Relaxed structures: P63/mmc Mg(10-10) on I222 Ag2BaSnS4(010)

7 cells of Mg(10-10) on 2 of Ag2BaSnS4(010), with [2-423] along [001]; the film is strained by +0.1% and −4.0% in the plane and +1.5% along its normal. The learned potential PET-MAD placed the film on the substrate, for up to three pairs of terminations. DFT then relaxed up to 6 Å on each side of the interface, with the rest of the substrate held and the rest of the film rigid, and the same atoms of each slab alone.

The interface (Ag28Ba14Mg70S56Sn14), relaxed in r2SCAN+rVV10:
182
Lattice="0 8.0893 0 -13.6903 0 0 0 0 51.2" pbc="T T F"
S -8.95 2.489 6.756
S -2.105 2.489 6.756
S -11.586 5.597 6.755
S -4.741 5.597 6.755
Sn -10.266 4.047 8.01
Sn -3.421 4.047 8.01
Ag -6.978 2.587 8.164
Ag -0.133 2.587 8.164
Ag -13.553 5.498 8.168
Ag -6.707 5.498 8.168
Ba -10.265 8.087 8.287
Ba -3.42 8.087 8.287
S -11.735 2.684 9.419
S -4.889 2.684 9.419
S -8.799 5.408 9.418
S -1.954 5.408 9.418
S -8.255 1.387 10.415
S -1.41 1.387 10.415
S -12.282 6.705 10.416
S -5.437 6.705 10.416
Ba -6.845 4.046 11.739
Ba 0 4.046 11.739
Sn -6.846 0.002 11.785
Sn -0.001 0.002 11.785
Ag -10.295 1.523 11.766
Ag -3.45 1.523 11.766
Ag -10.239 6.562 11.763
Ag -3.394 6.562 11.763
S -12.3 1.379 13.172
S -5.455 1.379 13.172
S -8.236 6.71 13.172
S -1.39 6.71 13.172
S -8.877 2.666 13.965
S -2.032 2.666 13.965
S -11.658 5.423 13.965
S -4.813 5.423 13.965
Ba -10.268 0 15.356
Ba -3.423 0 15.356
Ag -6.845 2.521 15.356
Ag 0 2.521 15.356
Sn -10.268 4.045 15.356
Sn -3.423 4.045 15.356
Ag -6.845 5.568 15.356
Ag 0 5.568 15.356
S -11.658 2.666 16.747
S -4.813 2.666 16.747
S -8.877 5.423 16.747
S -2.032 5.423 16.747
S -8.236 1.379 17.54
S -1.39 1.379 17.54
S -12.3 6.71 17.54
S -5.455 6.71 17.54
Sn -6.845 0 18.931
Sn 0 0 18.931
Ag -10.268 1.523 18.931
Ag -3.423 1.523 18.931
Ba -6.845 4.045 18.931
Ba 0 4.045 18.931
Ag -10.268 6.566 18.931
Ag -3.423 6.566 18.931
S -12.3 1.379 20.322
S -5.455 1.379 20.322
S -8.236 6.71 20.322
S -1.39 6.71 20.322
S -8.877 2.666 21.115
S -2.032 2.666 21.115
S -11.658 5.423 21.115
S -4.813 5.423 21.115
Ba -10.268 0 22.506
Ba -3.423 0 22.506
Ag -6.845 2.521 22.506
Ag 0 2.521 22.506
Sn -10.268 4.045 22.506
Sn -3.423 4.045 22.506
Ag -6.845 5.568 22.506
Ag 0 5.568 22.506
S -11.658 2.666 23.897
S -4.813 2.666 23.897
S -8.877 5.423 23.897
S -2.032 5.423 23.897
S -8.236 1.379 24.69
S -1.39 1.379 24.69
S -12.3 6.71 24.69
S -5.455 6.71 24.69
Ag -10.369 1.545 26.036
Ag -3.371 6.621 25.962
Sn -6.865 0.007 26.117
Ag -3.393 1.645 26.05
Ba -13.685 4.03 26.117
Ba -6.822 4.048 26.137
Ag -10.291 6.557 26.077
Sn -0.024 8.063 26.075
S -1.377 6.557 27.384
S -5.374 1.397 27.479
S -12.453 1.456 27.457
S -8.286 6.686 27.478
S -8.739 2.334 28.112
S -2.197 3.049 28.284
S -11.655 5.318 28.316
S -5.461 5.436 29.06
Ba -10.495 0.093 29.342
Ba -3.04 0.094 29.291
Sn -9.551 4.348 29.322
Sn -4.275 3.374 29.69
Ag -7.107 1.837 30.018
Ag -12.953 5.483 30.509
Ag -1.087 3.227 30.58
Ag -7.24 4.486 30.959
S -10.966 2.923 31.091
S -5.41 0.318 31.27
S -2.601 5.854 31.41
Mg -5.069 6.026 31.544
S -9.147 6.787 31.786
Mg -8.941 2.737 32.434
Mg -11.011 5.103 32.419
Mg -3.207 3.737 32.519
Mg -13.07 7.377 32.487
Mg -7.371 0.267 32.603
Mg -1.26 1.534 32.642
Mg -0.318 4.492 33.111
Mg -12.049 2.155 33.287
Mg -6.131 3.374 33.303
Mg -4.301 0.979 33.428
Mg -8.081 5.515 33.613
Mg -2.277 6.846 33.601
Mg -10.206 7.963 33.68
Mg -8.131 1.575 35.232
Mg -10.128 3.865 35.24
Mg -4.28 5.038 35.248
Mg -0.279 0.41 35.301
Mg -2.289 2.736 35.289
Mg -12.101 6.119 35.255
Mg -6.204 7.304 35.318
Mg -5.239 2.136 36.229
Mg -13.051 3.277 36.167
Mg -1.31 5.594 36.216
Mg -11.09 1.003 36.321
Mg -7.178 4.427 36.321
Mg -9.143 6.755 36.327
Mg -3.284 7.927 36.278
Mg -7.189 0.403 38.109
Mg -1.322 1.558 38.109
Mg -9.145 2.714 38.109
Mg -3.278 3.869 38.109
Mg -11.101 5.025 38.109
Mg -5.234 6.181 38.109
Mg -13.057 7.336 38.109
Mg -4.255 0.979 39.075
Mg -12.078 2.135 39.075
Mg -6.21 3.291 39.075
Mg -0.343 4.446 39.075
Mg -8.166 5.602 39.075
Mg -2.299 6.758 39.075
Mg -10.122 7.913 39.075
Mg -0.346 0.403 40.89
Mg -8.169 1.559 40.89
Mg -2.302 2.714 40.89
Mg -10.124 3.87 40.89
Mg -4.257 5.025 40.89
Mg -12.08 6.181 40.89
Mg -6.213 7.337 40.89
Mg -11.101 0.98 41.827
Mg -5.234 2.135 41.827
Mg -13.057 3.291 41.827
Mg -7.19 4.447 41.827
Mg -1.322 5.602 41.827
Mg -9.145 6.758 41.827
Mg -3.278 7.913 41.827
Mg -7.19 0.398 43.709
Mg -1.323 1.554 43.709
Mg -9.146 2.709 43.709
Mg -3.279 3.865 43.709
Mg -11.102 5.021 43.709
Mg -5.235 6.176 43.709
Mg -13.058 7.332 43.709
Mg -4.258 0.977 44.558
Mg -12.081 2.132 44.558
Mg -6.214 3.288 44.558
Mg -0.346 4.444 44.558
Mg -8.169 5.599 44.558
Mg -2.302 6.755 44.558
Mg -10.125 7.91 44.558

The strained slab of P63/mmc Mg(10-10) alone (Mg70), relaxed in r2SCAN+rVV10:
70
Lattice="0 8.0893 0 -13.6903 0 0 0 0 25.6" pbc="T T F"
Mg -7.16 0.376 6.755
Mg -1.293 1.531 6.754
Mg -9.116 2.687 6.754
Mg -3.249 3.842 6.754
Mg -11.072 4.998 6.754
Mg -5.205 6.154 6.755
Mg -13.028 7.309 6.754
Mg -4.227 0.953 7.62
Mg -12.05 2.108 7.622
Mg -6.183 3.264 7.621
Mg -0.316 4.42 7.62
Mg -8.139 5.576 7.621
Mg -2.271 6.731 7.62
Mg -10.094 7.887 7.62
Mg -0.317 0.374 9.535
Mg -8.14 1.529 9.536
Mg -2.272 2.685 9.535
Mg -10.096 3.841 9.535
Mg -4.228 4.996 9.535
Mg -12.051 6.152 9.535
Mg -6.184 7.308 9.535
Mg -11.074 0.951 10.475
Mg -5.206 2.107 10.475
Mg -13.03 3.263 10.475
Mg -7.162 4.418 10.474
Mg -1.295 5.574 10.474
Mg -9.118 6.73 10.475
Mg -3.251 7.885 10.474
Mg -7.163 0.374 12.316
Mg -1.296 1.53 12.316
Mg -9.119 2.685 12.316
Mg -3.251 3.841 12.316
Mg -11.074 4.997 12.316
Mg -5.207 6.152 12.316
Mg -13.03 7.308 12.316
Mg -4.228 0.951 13.281
Mg -12.051 2.107 13.281
Mg -6.184 3.262 13.281
Mg -0.316 4.418 13.281
Mg -8.139 5.574 13.281
Mg -2.272 6.729 13.281
Mg -10.095 7.885 13.281
Mg -0.319 0.374 15.097
Mg -8.142 1.53 15.097
Mg -2.275 2.686 15.097
Mg -10.098 3.841 15.097
Mg -4.23 4.997 15.097
Mg -12.053 6.152 15.097
Mg -6.186 7.308 15.097
Mg -11.074 0.951 16.033
Mg -5.207 2.107 16.033
Mg -13.03 3.262 16.033
Mg -7.163 4.418 16.033
Mg -1.296 5.574 16.033
Mg -9.119 6.729 16.033
Mg -3.251 7.885 16.033
Mg -7.164 0.37 17.916
Mg -1.296 1.525 17.916
Mg -9.119 2.681 17.916
Mg -3.252 3.836 17.916
Mg -11.075 4.992 17.916
Mg -5.208 6.148 17.916
Mg -13.031 7.303 17.916
Mg -4.231 0.948 18.765
Mg -12.054 2.104 18.765
Mg -6.187 3.259 18.765
Mg -0.32 4.415 18.765
Mg -8.143 5.571 18.765
Mg -2.275 6.726 18.765
Mg -10.098 7.882 18.765
